Relaxed crystal structures

Sc4Ru7Si6 (Im-3m), relaxed in r2SCAN:
{"group": "Im-3m", "cell": {"a": 7.99}, "sites": [["Sc", "8c", 0.25, 0.25, 0.25], ["Ru", "2a", 0, 0, 0], ["Ru", "12d", 0.25, 0, 0.5], ["Si", "12e", 0.3138, 0, 0]]}

ScIr3Si2 (Imma), no spin, relaxed in r2SCAN:
{"group": "Imma", "cell": {"a": 7.11, "b": 9.482, "c": 5.527}, "sites": [["Sc", "4e", 0, 0.25, 0.3275], ["Ir", "4d", 0.25, 0.25, 0.75], ["Ir", "8f", 0.2886, 0, 0], ["Si", "8h", 0, 0.0779, 0.8128]]}

ScCuSi (P-6m2), relaxed in r2SCAN:
{"group": "P-6m2", "cell": {"a": 4.06, "c": 13.092}, "sites": [["Sc", "1a", 0, 0, 0], ["Sc", "1b", 0, 0, 0.5], ["Sc", "2g", 0, 0, 0.2515], ["Cu", "2h", "1/3", "2/3", 0.1065], ["Si", "2i", "2/3", "1/3", 0.1409], ["Cu", "2i", "2/3", "1/3", 0.3553], ["Si", "2h", "1/3", "2/3", 0.3887]]}

ScCuSi (P63mc), relaxed in r2SCAN:
{"group": "P6_3mc", "cell": {"a": 4.073, "c": 6.533}, "sites": [["Sc", "2a", 0, 0, 0.25], ["Cu", "2b", "1/3", "2/3", 0.445], ["Si", "2b", "1/3", "2/3", 0.0299]]}

Sc2Ir3Si2 (Pbam), relaxed in r2SCAN:
{"group": "Pbam", "cell": {"a": 6.44, "b": 8.373, "c": 4.064}, "sites": [["Sc", "4g", 0.3772, 0.1636, 0], ["Ir", "2a", 0, 0, 0], ["Ir", "4h", 0.6944, 0.0801, 0.5], ["Si", "4h", 0.0646, 0.1568, 0.5]]}
